Relaxed point defects in AgInO2 (R-3m)

Each is one defect in a periodic cell, named by the atoms that it adds and removes. Nearby atoms may have rearranged, and its site needn't be the most stable one. Unless it was free, the lattice is the bulk crystal's, which may come from another functional.

One O vacancy (Ag16In16O31, charge +2), relaxed in r2SCAN:
63
Lattice="6.5683 -3.7922 -6.3173 0 7.5844 -6.3173 6.5683 3.7922 6.3173" pbc="T T T"
O 6.569 1.978 -8.473
O 4.996 4.699 -8.473
O 8.142 4.699 -8.473
Ag 6.568 1.972 -6.353
Ag 4.971 4.706 -6.352
Ag 8.165 4.706 -6.351
Ag 6.575 -3.753 -6.255
Ag 4.993 -1.01 -6.322
Ag 8.142 -1.012 -6.322
Ag 1.619 4.831 -6.323
Ag 11.521 4.834 -6.323
Ag 3.207 7.562 -6.322
Ag 9.93 7.563 -6.322
O 6.567 1.888 -4.273
O 4.916 4.745 -4.271
O 8.22 4.746 -4.27
O 4.97 -0.98 -4.235
O 8.165 -0.98 -4.236
O 3.271 1.891 -4.233
O 9.865 1.89 -4.234
O 1.632 4.794 -4.236
O 11.504 4.795 -4.236
O 3.234 7.565 -4.237
O 6.568 7.598 -4.234
O 9.901 7.565 -4.236
In 4.917 0.978 -3.17
In 8.219 0.978 -3.171
In 3.303 3.772 -3.169
In 6.568 3.793 -3.184
In 9.834 3.772 -3.169
In 4.954 6.63 -3.169
In 8.183 6.631 -3.168
In 6.568 -1.752 -3.028
In 1.767 6.564 -3.034
In 11.371 6.565 -3.035
O 3.297 -0.017 -2.086
O 9.839 -0.018 -2.086
O 1.63 2.861 -2.086
O 4.935 2.851 -2.092
O 8.202 2.851 -2.093
O 11.507 2.861 -2.087
O 6.569 5.678 -2.092
O 4.906 8.532 -2.087
O 8.231 8.533 -2.087
O 6.568 0.092 -2.047
O 3.361 5.643 -2.047
O 9.777 5.644 -2.047
Ag 6.57 0.075 0.022
Ag 4.944 2.865 -0.014
Ag 8.194 2.864 -0.015
Ag 3.351 5.654 0.022
Ag 6.568 5.653 -0.015
Ag 9.787 5.654 0.023
O 4.917 2.841 2.063
O 8.218 2.841 2.063
O 6.567 5.696 2.06
In 3.291 1.901 3.124
In 9.846 1.901 3.124
In 6.569 7.576 3.122
In 6.568 1.907 3.151
In 4.934 4.735 3.153
In 8.201 4.735 3.152
O 6.569 3.792 4.22

One O vacancy (Ag16In16O31, charge +1, atomic moments summing to 0.6 μB), relaxed in r2SCAN:
63
Lattice="6.5683 -3.7922 -6.3173 0 7.5844 -6.3173 6.5683 3.7922 6.3173" pbc="T T T"
Ag 6.572 3.812 -12.415
O 6.568 1.959 -8.467
O 4.978 4.711 -8.465
O 8.16 4.711 -8.465
Ag 6.569 1.948 -6.356
Ag 4.965 4.717 -6.354
Ag 8.172 4.717 -6.354
Ag 4.972 -0.987 -6.326
Ag 8.164 -0.988 -6.326
Ag 1.629 4.791 -6.326
Ag 11.508 4.793 -6.327
Ag 3.233 7.568 -6.329
Ag 9.904 7.568 -6.329
O 6.568 1.894 -4.267
O 4.922 4.743 -4.267
O 8.214 4.744 -4.266
O 4.944 -0.962 -4.244
O 8.191 -0.962 -4.245
O 3.269 1.888 -4.234
O 9.868 1.888 -4.234
O 1.637 4.763 -4.245
O 11.5 4.763 -4.246
O 3.261 7.578 -4.248
O 6.568 7.604 -4.233
O 9.875 7.578 -4.247
In 4.922 0.968 -3.169
In 8.214 0.967 -3.17
In 3.297 3.78 -3.169
In 6.568 3.794 -3.182
In 9.841 3.781 -3.17
In 4.944 6.633 -3.17
In 8.193 6.634 -3.169
In 6.568 -1.812 -3.117
In 1.713 6.597 -3.122
In 11.424 6.597 -3.122
O 3.298 -0.013 -2.088
O 6.568 0.039 -2.07
O 9.839 -0.013 -2.088
O 4.934 2.85 -2.087
O 8.204 2.85 -2.088
O 1.635 2.863 -2.087
O 11.502 2.863 -2.087
O 3.316 5.671 -2.073
O 6.569 5.681 -2.088
O 9.822 5.671 -2.073
O 4.906 8.53 -2.087
O 8.23 8.53 -2.087
Ag 6.569 0.043 0.009
Ag 4.951 2.863 -0.004
Ag 8.188 2.863 -0.004
Ag 3.319 5.672 0.007
Ag 6.568 5.66 -0.005
Ag 9.819 5.672 0.007
O 4.932 2.849 2.079
O 8.203 2.849 2.078
O 6.568 5.682 2.077
In 3.29 1.901 3.129
In 9.846 1.901 3.129
In 6.568 7.577 3.129
In 6.568 1.915 3.185
In 4.941 4.733 3.184
In 8.195 4.733 3.183
O 6.569 3.793 4.301

One Ag vacancy (Ag15In16O32, charge -1), relaxed in r2SCAN:
63
Lattice="6.5683 -3.7922 -6.3173 0 7.5844 -6.3173 6.5683 3.7922 6.3173" pbc="T T T"
O 6.569 3.792 -10.54
In 4.954 2.859 -9.528
O 6.571 1.875 -8.395
O 4.91 4.75 -8.395
O 8.231 4.75 -8.395
Ag 4.894 -0.889 -6.32
Ag 3.286 1.897 -6.319
Ag 6.571 1.874 -6.323
Ag 1.679 4.682 -6.32
Ag 4.91 4.751 -6.323
Ag 8.232 4.752 -6.322
O 4.919 -0.935 -4.247
O 8.222 -0.936 -4.246
O 3.271 1.887 -4.228
O 6.57 1.899 -4.24
O 9.871 1.886 -4.228
O 1.65 4.727 -4.247
O 4.931 4.74 -4.24
O 8.209 4.739 -4.239
O 11.49 4.726 -4.247
O 3.301 7.587 -4.249
O 6.57 7.605 -4.23
O 9.839 7.587 -4.249
In 3.286 -1.896 -3.163
In 6.57 -1.928 -3.209
In 4.926 0.942 -3.161
In 8.216 0.942 -3.162
In 0.002 3.792 -3.163
In 3.28 3.793 -3.161
In 6.571 3.792 -3.163
In 9.861 3.792 -3.162
In 4.925 6.642 -3.163
In 8.216 6.642 -3.163
In 1.617 6.653 -3.211
O 3.303 -0.003 -2.075
O 6.571 -0.02 -2.093
O 9.84 -0.003 -2.075
O 4.932 2.845 -2.084
O 8.21 2.845 -2.085
O 1.651 2.859 -2.076
O 11.492 2.858 -2.077
O 3.27 5.698 -2.094
O 6.571 5.686 -2.085
O 9.871 5.698 -2.094
O 4.919 8.52 -2.077
O 8.223 8.52 -2.077
Ag 3.353 0 -0.003
Ag 6.571 0 -0.003
Ag 9.788 0.001 -0.004
Ag 4.91 2.833 -0.001
Ag 8.231 2.833 -0.001
Ag 1.679 2.904 -0.003
Ag 3.286 5.689 -0.002
Ag 6.57 5.709 -0.002
Ag 4.892 8.473 -0.003
O 4.91 2.835 2.071
O 8.231 2.835 2.071
O 6.57 5.71 2.07
In 3.286 1.896 3.155
In 6.571 1.928 3.203
In 4.956 4.725 3.204
In 8.186 4.725 3.204
O 6.572 3.792 4.217

One In vacancy (Ag16In15O32, charge -3), relaxed in r2SCAN:
63
Lattice="6.5683 -3.7922 -6.3173 0 7.5844 -6.3173 6.5683 3.7922 6.3173" pbc="T T T"
O 6.568 3.793 -10.568
O 6.568 1.913 -8.421
O 4.942 4.73 -8.421
O 8.195 4.731 -8.421
Ag 4.914 -0.925 -6.317
Ag 8.222 -0.925 -6.318
Ag 6.567 1.805 -6.349
Ag 3.285 1.896 -6.318
Ag 4.848 4.781 -6.348
Ag 8.286 4.781 -6.348
Ag 3.306 7.582 -6.319
Ag 9.829 7.581 -6.318
O 6.568 1.655 -4.343
O 3.258 1.882 -4.252
O 9.879 1.88 -4.253
O 4.721 4.859 -4.341
O 8.416 4.858 -4.341
O 6.567 7.614 -4.253
O 4.908 -0.956 -4.233
O 8.228 -0.956 -4.233
O 1.625 4.729 -4.234
O 11.511 4.728 -4.234
O 3.285 7.603 -4.235
O 9.85 7.602 -4.234
In 6.568 -1.878 -3.177
In 4.968 1.018 -3.159
In 8.17 1.018 -3.16
In 3.365 3.793 -3.159
In 9.772 3.79 -3.159
In 1.656 6.627 -3.177
In 4.965 6.566 -3.159
In 8.169 6.564 -3.159
In 11.479 6.627 -3.178
In 1.657 0.956 -3.141
In 11.48 0.955 -3.141
In 6.567 9.461 -3.141
O 3.286 -0.021 -2.086
O 6.569 -0.031 -2.064
O 9.851 -0.021 -2.085
O 1.626 2.855 -2.085
O 11.512 2.854 -2.085
O 3.257 5.703 -2.065
O 9.879 5.701 -2.066
O 4.907 8.539 -2.085
O 8.228 8.539 -2.086
O 4.72 2.725 -1.977
O 8.415 2.725 -1.977
O 6.567 5.928 -1.977
Ag 0 -0.001 0
Ag 6.569 0 0
Ag 4.852 2.801 0.03
Ag 8.285 2.801 0.03
Ag 3.284 5.688 0
Ag 6.568 5.774 0.03
Ag 4.912 8.508 0
Ag 8.224 8.508 -0.001
O 4.942 2.853 2.102
O 8.193 2.852 2.103
O 6.568 5.669 2.102
In 3.284 1.895 3.157
In 9.852 1.894 3.157
In 6.568 7.583 3.157
O 6.568 3.79 4.25

One In vacancy (Ag16In15O32, charge -2, atomic moments summing to 0.9 μB), relaxed in r2SCAN:
63
Lattice="6.5683 -3.7922 -6.3173 0 7.5844 -6.3173 6.5683 3.7922 6.3173" pbc="T T T"
O 6.568 3.794 -10.566
O 6.568 1.909 -8.417
O 4.94 4.73 -8.41
O 8.197 4.731 -8.411
Ag 4.913 -0.925 -6.317
Ag 6.567 1.793 -6.348
Ag 3.284 1.895 -6.318
Ag 4.835 4.785 -6.344
Ag 8.305 4.787 -6.345
Ag 3.319 7.58 -6.318
O 6.569 1.655 -4.344
O 3.26 1.883 -4.253
O 9.878 1.882 -4.255
O 4.728 4.852 -4.343
O 8.411 4.851 -4.346
O 6.568 7.611 -4.258
O 4.908 -0.959 -4.235
O 8.228 -0.959 -4.236
O 1.627 4.729 -4.238
O 11.509 4.728 -4.239
O 3.288 7.601 -4.236
O 9.847 7.602 -4.237
In 6.568 -1.88 -3.176
In 4.965 1.015 -3.161
In 8.172 1.015 -3.162
In 3.358 3.791 -3.159
In 9.779 3.791 -3.159
In 1.655 6.627 -3.178
In 4.964 6.568 -3.157
In 8.171 6.566 -3.157
In 11.479 6.627 -3.178
In 1.657 0.955 -3.141
In 11.481 0.955 -3.14
In 6.568 9.462 -3.142
O 3.289 -0.02 -2.082
O 6.569 -0.028 -2.06
O 9.848 -0.018 -2.083
O 1.627 2.855 -2.08
O 11.509 2.854 -2.081
O 3.258 5.7 -2.062
O 9.877 5.699 -2.065
O 4.908 8.541 -2.083
O 8.228 8.541 -2.084
O 4.725 2.731 -1.973
O 8.408 2.731 -1.976
O 6.566 5.928 -1.974
Ag 0 -0.001 0
Ag 6.569 -0.001 0
Ag 9.816 0.001 -0.001
Ag 4.833 2.797 0.027
Ag 8.3 2.798 0.025
Ag 1.656 2.869 0.001
Ag 3.284 5.688 0
Ag 6.568 5.789 0.029
Ag 4.911 8.506 -0.002
Ag 8.225 8.507 -0.002
O 4.939 2.852 2.093
O 8.196 2.852 2.091
O 6.568 5.673 2.098
In 3.284 1.895 3.158
In 9.852 1.895 3.157
In 6.568 7.583 3.157
O 6.568 3.789 4.248

One interstitial O atom (Ag16In16O33, charge -1, atomic moments summing to 0.9 μB), loosely relaxed in r2SCAN:
65
Lattice="6.5683 -3.7922 -6.3173 0 7.5844 -6.3173 6.5683 3.7922 6.3173" pbc="T T T"
O 6.518 3.787 -10.516
In 6.574 5.691 -9.467
In 9.849 5.692 -9.465
In 4.926 2.843 -9.406
O 6.584 1.897 -8.396
O 4.926 4.747 -8.376
O 8.212 4.727 -8.382
Ag 8.209 -0.756 -6.267
Ag 6.643 1.868 -6.314
Ag 9.777 1.866 -6.315
Ag 8.208 4.719 -6.296
Ag 4.941 4.786 -6.297
Ag 11.481 4.787 -6.297
Ag 3.574 7.516 -6.302
Ag 12.846 7.516 -6.301
Ag 6.536 7.56 -6.304
Ag 9.884 7.559 -6.302
O 4.965 -0.971 -4.29
O 1.643 4.777 -4.291
O 8.212 -0.904 -4.158
O 3.22 1.858 -4.151
O 6.601 1.923 -4.225
O 9.821 1.923 -4.226
O 8.21 4.745 -4.205
O 4.948 4.754 -4.215
O 11.476 4.755 -4.215
O 3.336 7.58 -4.198
O 6.57 7.565 -4.221
O 9.853 7.566 -4.219
In 4.945 0.951 -3.227
In 3.275 3.797 -3.194
In 1.643 6.648 -3.198
In 8.212 0.962 -3.089
In 6.574 3.8 -3.117
In 9.849 3.8 -3.119
In 4.93 6.635 -3.092
In 8.211 6.638 -3.125
In 1.642 0.931 -2.682
O 3.506 -0.091 -2.084
O 6.566 0.008 -2.062
O 9.857 0.007 -2.06
O 4.93 2.845 -2.103
O 11.495 2.846 -2.105
O 1.644 3.024 -2.075
O 3.273 5.689 -2.079
O 4.929 8.538 -2.057
O 8.212 8.539 -2.103
O 8.212 2.865 -2.007
O 6.58 5.69 -2.019
O 9.843 5.69 -2.02
O 1.643 0.748 -0.429
Ag 4.896 2.807 -0.036
Ag 11.524 2.808 -0.038
Ag 8.214 8.544 -0.037
Ag 8.21 2.956 0.1
Ag 6.649 5.655 0.08
Ag 9.768 5.652 0.08
O 4.889 2.822 2.03
O 8.209 2.93 2.195
O 6.632 5.65 2.165
In 6.552 1.898 3.125
In 9.869 1.9 3.124
In 4.908 4.743 3.091
In 6.58 7.589 3.122
O 6.348 3.701 4.234

One interstitial Ag atom (Ag17In16O32, charge +1), relaxed in r2SCAN:
65
Lattice="6.5683 -3.7922 -6.3173 0 7.5844 -6.3173 6.5683 3.7922 6.3173" pbc="T T T"
O 6.565 3.808 -10.54
In 6.553 0.017 -9.458
In 8.207 2.864 -9.457
In 3.281 5.685 -9.458
In 6.562 5.698 -9.442
O 6.565 1.913 -8.381
O 4.928 4.733 -8.367
O 8.22 4.764 -8.394
Ag 6.58 -3.77 -6.296
Ag 7.849 -0.673 -6.282
Ag 3.28 1.895 -6.297
Ag 9.849 1.922 -6.298
Ag 6.554 1.951 -6.303
Ag 5.061 4.567 -6.297
Ag 8.235 4.758 -6.314
Ag 11.459 4.765 -6.313
Ag 3.241 6.609 -6.253
Ag 9.851 7.578 -6.31
O 3.279 7.581 -4.251
O 4.915 -0.946 -4.213
O 8.172 -0.907 -4.225
O 3.279 1.91 -4.202
O 6.568 1.917 -4.223
O 9.849 1.912 -4.217
O 1.63 4.737 -4.225
O 4.93 4.74 -4.225
O 8.205 4.749 -4.232
O 11.491 4.75 -4.231
O 6.557 7.604 -4.227
O 9.848 7.599 -4.23
In 4.933 0.955 -3.16
In 8.207 6.645 -3.168
In 11.488 6.644 -3.159
In 1.632 0.955 -3.142
In 8.208 0.97 -3.118
In 11.488 0.969 -3.12
In 3.282 3.81 -3.134
In 6.576 3.809 -3.144
In 9.849 3.81 -3.147
In 4.919 6.657 -3.141
In 6.563 9.493 -3.128
O 6.552 0.02 -2.053
O 9.847 -0.002 -2.072
O 11.488 2.863 -2.053
O 3.28 5.697 -2.064
O 6.566 5.71 -2.063
O 9.846 5.702 -2.065
O 8.197 8.524 -2.053
O 4.908 8.556 -2.077
O 3.284 0.007 -2.029
O 1.628 2.865 -2.036
O 4.934 2.862 -2.037
O 8.213 2.866 -2.049
Ag 3.405 1.583 -0.25
Ag 6.527 0.036 0.019
Ag 8.288 2.848 0.028
Ag 11.441 2.848 0.024
Ag 5.393 3.234 0.038
Ag 6.601 5.786 0.016
Ag 8.053 8.344 0.019
O 4.952 2.885 2.091
O 8.216 2.85 2.107
O 6.568 5.709 2.096
In 3.279 1.913 3.136
O 6.574 3.81 4.266

One interstitial In atom (Ag16In17O32, charge +3), loosely relaxed in r2SCAN:
65
Lattice="6.5683 -3.7922 -6.3173 0 7.5844 -6.3173 6.5683 3.7922 6.3173" pbc="T T T"
O 6.674 3.854 -10.585
In 8.209 2.787 -9.303
In 6.514 5.72 -9.282
In 9.906 5.719 -9.293
O 6.525 1.903 -8.364
O 4.911 4.694 -8.358
O 8.212 4.742 -8.352
Ag 8.216 -0.311 -6.382
Ag 12.66 7.223 -6.378
Ag 3.74 7.259 -6.376
Ag 4.951 -0.956 -6.291
Ag 6.478 1.979 -6.287
Ag 4.947 4.633 -6.286
Ag 1.643 4.764 -6.294
Ag 8.215 4.755 -6.254
O 8.208 -1.061 -4.26
O 3.172 7.645 -4.273
O 4.968 -0.971 -4.204
O 3.274 1.886 -4.211
O 6.585 1.893 -4.225
O 9.844 1.89 -4.225
O 8.211 4.741 -4.189
O 1.642 4.781 -4.209
O 4.927 4.758 -4.229
O 11.497 4.754 -4.23
O 6.554 7.576 -4.219
O 9.866 7.575 -4.219
In 4.933 0.964 -3.171
In 11.496 0.961 -3.166
In 3.3 3.787 -3.175
In 1.647 0.945 -3.128
In 8.214 0.987 -3.119
In 6.574 3.796 -3.107
In 9.85 3.793 -3.108
In 4.957 6.619 -3.124
In 8.209 6.63 -3.105
In 11.461 6.615 -3.124
O 3.325 -0.029 -2.072
O 4.921 2.843 -2.058
O 11.505 2.842 -2.056
O 1.648 2.884 -2.068
O 8.212 8.538 -2.057
O 6.595 0.037 -2.043
O 9.83 0.035 -2.043
O 8.213 2.847 -2.043
O 3.324 5.697 -2.047
O 6.568 5.685 -2.04
O 9.851 5.682 -2.042
O 4.94 8.49 -2.042
Ag 6.65 0.048 0.035
Ag 9.767 0.041 0.035
Ag 4.909 2.837 0.026
Ag 8.212 2.871 0.027
Ag 6.591 5.662 0.033
Ag 9.832 5.666 0.03
Ag 3.375 5.771 0.03
Ag 4.896 8.412 0.03
In 1.625 0.985 0.79
O 4.889 2.823 2.114
O 8.214 2.859 2.101
O 6.584 5.678 2.11
In 6.582 1.885 3.138
In 9.843 1.884 3.137
In 6.558 7.578 3.143
O 6.543 3.764 4.248

One interstitial In atom (Ag16In17O32, charge +1), loosely relaxed in r2SCAN:
65
Lattice="6.5683 -3.7922 -6.3173 0 7.5844 -6.3173 6.5683 3.7922 6.3173" pbc="T T T"
O 6.629 3.832 -10.529
In 4.921 2.837 -9.461
In 8.213 2.816 -9.355
In 6.543 5.7 -9.324
In 9.879 5.697 -9.333
O 6.539 1.897 -8.357
O 4.905 4.707 -8.349
O 8.212 4.734 -8.31
Ag 4.964 -0.966 -6.295
Ag 8.221 -0.134 -6.342
Ag 6.452 2.004 -6.285
Ag 4.94 4.613 -6.279
Ag 1.644 4.761 -6.3
Ag 3.869 7.207 -6.34
Ag 12.519 7.18 -6.346
Ag 8.212 4.733 -6.239
O 4.971 -0.975 -4.213
O 8.21 -1.029 -4.203
O 3.276 1.888 -4.226
O 6.572 1.905 -4.22
O 9.853 1.902 -4.221
O 4.932 4.734 -4.215
O 8.211 4.737 -4.175
O 11.493 4.731 -4.214
O 1.642 4.778 -4.216
O 3.229 7.621 -4.21
O 6.569 7.579 -4.219
O 9.852 7.579 -4.221
In 4.922 0.948 -3.166
In 0.005 3.781 -3.154
In 3.283 3.782 -3.159
In 1.646 0.944 -3.098
In 8.212 0.956 -3.14
In 6.57 3.792 -3.098
In 9.854 3.789 -3.099
In 4.934 6.629 -3.141
In 8.211 6.635 -3.107
O 3.326 -0.026 -2.085
O 4.922 2.838 -2.06
O 11.504 2.837 -2.059
O 1.646 2.88 -2.073
O 9.862 5.692 -2.051
O 8.213 8.538 -2.066
O 6.581 0.033 -2.038
O 9.841 0.03 -2.04
O 8.212 2.831 -2.045
O 3.316 5.687 -2.038
O 6.563 5.692 -2.046
O 4.949 8.5 -2.03
Ag 6.673 0.054 0.033
Ag 9.734 0.052 0.031
Ag 4.897 2.826 0.022
Ag 8.21 2.855 0.025
Ag 6.588 5.679 0.026
Ag 9.84 5.681 0.022
Ag 3.405 5.795 0.032
Ag 4.909 8.387 0.039
In 1.616 1.011 0.568
O 4.884 2.817 2.105
O 8.212 2.854 2.092
O 6.582 5.68 2.095
In 6.574 1.897 3.153
In 9.851 1.898 3.15
In 4.934 4.739 3.154
O 6.536 3.767 4.233

One interstitial In atom (Ag16In17O32, charge +2, atomic moments summing to 0.9 μB), loosely relaxed in r2SCAN:
65
Lattice="6.5683 -3.7922 -6.3173 0 7.5844 -6.3173 6.5683 3.7922 6.3173" pbc="T T T"
O 6.65 3.84 -10.548
In 8.21 2.804 -9.324
In 6.532 5.71 -9.31
In 9.889 5.71 -9.317
O 6.532 1.896 -8.359
O 4.908 4.705 -8.356
O 8.212 4.74 -8.326
Ag 8.215 -0.24 -6.357
Ag 3.826 7.215 -6.356
Ag 12.583 7.191 -6.358
Ag 4.96 -0.956 -6.296
Ag 6.471 1.981 -6.286
Ag 4.948 4.618 -6.286
Ag 1.646 4.777 -6.299
Ag 8.213 4.752 -6.244
O 4.97 -0.971 -4.211
O 8.209 -1.035 -4.223
O 3.273 1.887 -4.218
O 6.577 1.9 -4.222
O 9.847 1.898 -4.223
O 4.931 4.746 -4.224
O 8.21 4.741 -4.181
O 11.491 4.745 -4.225
O 1.643 4.784 -4.215
O 3.202 7.631 -4.232
O 6.564 7.577 -4.221
O 9.858 7.575 -4.22
In 4.925 0.956 -3.167
In 3.291 3.785 -3.17
In 1.644 0.947 -3.111
In 8.212 0.973 -3.129
In 6.572 3.794 -3.102
In 9.851 3.793 -3.103
In 4.946 6.625 -3.134
In 8.211 6.634 -3.102
In 11.478 6.625 -3.133
O 3.322 -0.027 -2.077
O 4.919 2.841 -2.06
O 11.505 2.842 -2.06
O 1.644 2.886 -2.073
O 8.213 8.543 -2.063
O 6.585 0.036 -2.04
O 9.837 0.034 -2.04
O 8.212 2.841 -2.043
O 3.321 5.689 -2.043
O 6.564 5.689 -2.042
O 9.858 5.689 -2.045
O 4.945 8.498 -2.039
Ag 9.755 0.044 0.033
Ag 6.664 0.05 0.033
Ag 4.9 2.833 0.023
Ag 8.209 2.867 0.027
Ag 6.585 5.665 0.03
Ag 9.836 5.669 0.027
Ag 3.383 5.772 0.03
Ag 4.897 8.4 0.031
In 1.628 0.98 0.677
O 4.885 2.821 2.108
O 8.212 2.859 2.096
O 6.581 5.679 2.102
In 6.577 1.892 3.144
In 9.848 1.892 3.14
In 6.565 7.578 3.147
In 4.929 4.748 3.154
O 6.538 3.767 4.242

O in place of one Ag atom (Ag15In16O33, charge +1, atomic moments summing to 1.8 μB), loosely relaxed in r2SCAN:
64
Lattice="6.5683 -3.7922 -6.3173 0 7.5844 -6.3173 6.5683 3.7922 6.3173" pbc="T T T"
O 6.682 3.958 -12.02
O 6.608 3.788 -10.655
O 6.564 1.954 -8.471
O 4.958 4.713 -8.441
O 8.177 4.72 -8.432
Ag 6.57 1.928 -6.363
Ag 8.158 -0.951 -6.323
Ag 4.949 -0.939 -6.326
Ag 1.671 4.738 -6.33
Ag 4.927 4.731 -6.339
Ag 8.194 4.733 -6.338
Ag 11.451 4.741 -6.333
Ag 3.296 7.56 -6.329
Ag 9.844 7.564 -6.333
O 6.565 1.897 -4.271
O 4.921 4.733 -4.253
O 8.213 4.736 -4.258
O 1.656 4.756 -4.255
O 11.483 4.769 -4.269
O 9.865 7.569 -4.255
O 4.954 -0.959 -4.247
O 8.169 -0.969 -4.245
O 3.26 1.887 -4.231
O 9.874 1.884 -4.235
O 3.282 7.57 -4.243
O 6.568 7.612 -4.226
In 4.914 0.957 -3.185
In 8.214 0.955 -3.19
In 3.285 3.776 -3.168
In 6.566 3.789 -3.178
In 9.847 3.78 -3.172
In 4.942 6.636 -3.177
In 8.194 6.639 -3.174
In 6.563 -1.82 -3.08
In 1.714 6.604 -3.13
In 11.425 6.607 -3.125
O 3.305 -0.019 -2.091
O 9.828 -0.014 -2.089
O 6.567 0.052 -2.068
O 4.929 2.838 -2.082
O 8.207 2.84 -2.089
O 1.631 2.871 -2.079
O 11.5 2.883 -2.085
O 3.32 5.665 -2.06
O 6.569 5.681 -2.094
O 9.819 5.668 -2.069
O 4.901 8.527 -2.073
O 8.234 8.527 -2.084
Ag 6.579 0.054 0.014
Ag 4.901 2.823 -0.013
Ag 8.216 2.831 -0.018
Ag 3.353 5.666 0.012
Ag 6.57 5.705 -0.012
Ag 9.803 5.664 0.012
O 4.894 2.822 2.044
O 8.234 2.825 2.038
O 6.565 5.724 2.055
In 3.278 1.896 3.125
In 9.852 1.897 3.124
In 6.57 7.591 3.121
In 6.568 1.93 3.189
In 4.957 4.726 3.195
In 8.177 4.724 3.194
O 6.566 3.785 4.178

O in place of one Ag atom (Ag15In16O33, charge -1), loosely relaxed in r2SCAN:
64
Lattice="6.5683 -3.7922 -6.3173 0 7.5844 -6.3173 6.5683 3.7922 6.3173" pbc="T T T"
O 6.561 3.787 -10.494
In 4.953 2.859 -9.501
In 8.178 2.859 -9.516
In 6.567 5.65 -9.515
O 6.57 1.86 -8.373
O 4.898 4.757 -8.374
O 8.237 4.752 -8.381
Ag 3.294 1.901 -6.323
Ag 6.569 1.851 -6.308
Ag 9.82 1.913 -6.33
Ag 4.891 4.763 -6.308
Ag 8.248 4.76 -6.313
Ag 6.563 7.543 -6.332
O 6.567 7.56 -4.252
O 4.909 -0.945 -4.237
O 8.22 -0.942 -4.238
O 3.288 1.897 -4.237
O 6.566 1.896 -4.229
O 9.832 1.905 -4.246
O 1.635 4.724 -4.239
O 4.926 4.737 -4.229
O 8.206 4.737 -4.232
O 11.498 4.732 -4.235
O 3.294 7.588 -4.242
O 9.847 7.59 -4.238
In 4.927 0.936 -3.161
In 8.203 0.937 -3.152
In 11.466 0.958 -3.171
In 3.274 3.798 -3.164
In 6.566 3.79 -3.156
In 9.86 3.801 -3.164
In 13.132 3.788 -3.154
In 4.914 6.635 -3.154
In 8.222 6.636 -3.165
In 6.563 9.449 -3.178
In 3.283 9.477 -3.156
In 9.848 9.475 -3.155
In 1.655 0.955 -3.144
O 3.281 0.002 -2.083
O 6.564 -0.026 -2.094
O 9.854 0.003 -2.096
O 1.644 2.838 -2.084
O 4.921 2.841 -2.085
O 8.212 2.844 -2.081
O 11.487 2.835 -2.091
O 3.262 5.695 -2.095
O 6.57 5.688 -2.081
O 9.865 5.694 -2.089
O 4.933 8.53 -2.1
O 8.198 8.528 -2.096
Ag 3.265 0.005 -0.002
Ag 9.967 0.004 -0.006
Ag 1.642 2.824 0
Ag 4.902 2.832 -0.006
Ag 8.231 2.842 0.002
Ag 11.495 2.792 -0.004
Ag 6.574 5.71 0.003
Ag 4.997 8.639 -0.007
Ag 8.158 8.571 -0.007
O 4.929 2.848 2.072
O 8.198 2.855 2.087
O 6.569 5.671 2.088
O 6.543 3.773 4.197
O 6.441 3.694 5.71

O in place of one In atom (Ag16In15O33, charge +1), loosely relaxed in r2SCAN:
64
Lattice="6.5683 -3.7922 -6.3173 0 7.5844 -6.3173 6.5683 3.7922 6.3173" pbc="T T T"
O 6.581 3.776 -10.563
In 6.567 5.657 -9.467
In 9.854 5.665 -9.449
O 6.574 1.892 -8.436
O 4.913 4.724 -8.413
O 8.205 4.715 -8.369
Ag 6.574 1.731 -6.4
Ag 3.328 1.896 -6.321
Ag 9.824 1.915 -6.31
Ag 1.683 4.737 -6.328
Ag 8.158 4.681 -6.284
Ag 4.847 4.785 -6.347
Ag 0.007 7.583 -6.313
Ag 6.598 7.565 -6.324
Ag 9.79 7.564 -6.324
O 6.577 1.59 -4.416
O 4.924 -0.99 -4.253
O 8.227 -1.048 -4.274
O 1.651 4.728 -4.258
O 11.545 4.744 -4.284
O 4.781 4.868 -4.342
O 6.587 7.602 -4.262
O 3.307 1.893 -4.243
O 9.809 1.923 -4.205
O 8.259 4.738 -4.243
O 3.303 7.604 -4.244
O 9.828 7.558 -4.247
In 8.174 0.868 -3.3
In 9.888 3.843 -3.274
In 4.972 0.965 -3.195
In 0.04 3.796 -3.154
In 3.403 3.805 -3.195
In 1.683 6.622 -3.184
In 4.966 6.588 -3.167
In 11.491 6.638 -3.185
In 6.573 9.481 -3.153
In 1.675 0.959 -3.129
In 11.482 0.951 -3.123
In 8.179 6.589 -3.14
O 6.871 3.555 -2.797
O 3.323 -0.004 -2.088
O 6.602 -0.017 -2.075
O 9.789 0.035 -2.093
O 1.698 2.861 -2.088
O 7.853 2.935 -2.108
O 11.441 2.873 -2.088
O 9.866 5.645 -2.083
O 3.293 5.681 -2.058
O 4.928 8.547 -2.088
O 8.235 8.557 -2.086
O 4.977 2.786 -2.008
O 6.577 5.95 -1.908
Ag 3.342 0.002 -0.005
Ag 1.691 2.808 -0.025
Ag 4.826 2.791 0.017
Ag 11.477 2.857 -0.006
Ag 7.882 3.035 0.013
Ag 4.956 8.537 -0.033
Ag 6.594 5.913 0.076
O 4.911 2.87 2.092
O 8.195 2.876 2.067
O 6.566 5.697 2.115
In 9.847 1.89 3.126
O 6.569 3.806 4.251
